Relaxed crystal structures

Cd2Ga3CrO8 (R-3m), relaxed in r2SCAN+U:
{"group": "R-3m", "cell": {"a": 6.079, "c": 14.996}, "sites": [["Cd", "6c", 0, 0, 0.3744], ["Ga", "9d", 0.5, 0, 0.5], ["Cr", "3a", 0, 0, 0], ["O", "6c", 0, 0, 0.232], ["O", "18h", 0.1425, 0.8575, 0.0899]]}

MnCrSbO6 (P-421m), relaxed in r2SCAN+U:
{"group": "P-42_1m", "cell": {"a": 4.54, "c": 9.023}, "sites": [["Cr", "2c", 0, 0.5, 0.0837], ["Mn", "2c", 0, 0.5, 0.4156], ["Sb", "2c", 0, 0.5, 0.7496], ["O", "4e", 0.3043, 0.8043, 0.0845], ["O", "4e", 0.3036, 0.8036, 0.4222], ["O", "4e", 0.31, 0.81, 0.743]]}

CaCrSiO5 (C2/c), relaxed in r2SCAN+U:
{"group": "C2/c", "cell": {"a": 6.507, "b": 8.618, "c": 6.866, "beta": 113.71}, "sites": [["Ca", "4e", 0, 0.1686, 0.25], ["Cr", "4b", 0, 0.5, 0], ["Si", "4e", 0, 0.817, 0.25], ["O", "4e", 0, 0.4411, 0.25], ["O", "8f", 0.1873, 0.0651, 0.912], ["O", "8f", 0.397, 0.2115, 0.3875]]}

CaCrO(AsO4) (C2/c), relaxed in r2SCAN+U:
{"group": "C2/c", "cell": {"a": 6.677, "b": 8.818, "c": 7.062, "beta": 113.58}, "sites": [["Ca", "4e", 0, 0.1776, 0.25], ["Cr", "4b", 0, 0.5, 0], ["As", "4e", 0, 0.8191, 0.25], ["O", "4e", 0, 0.425, 0.25], ["O", "8f", 0.181, 0.0637, 0.9255], ["O", "8f", 0.3906, 0.2115, 0.3838]]}
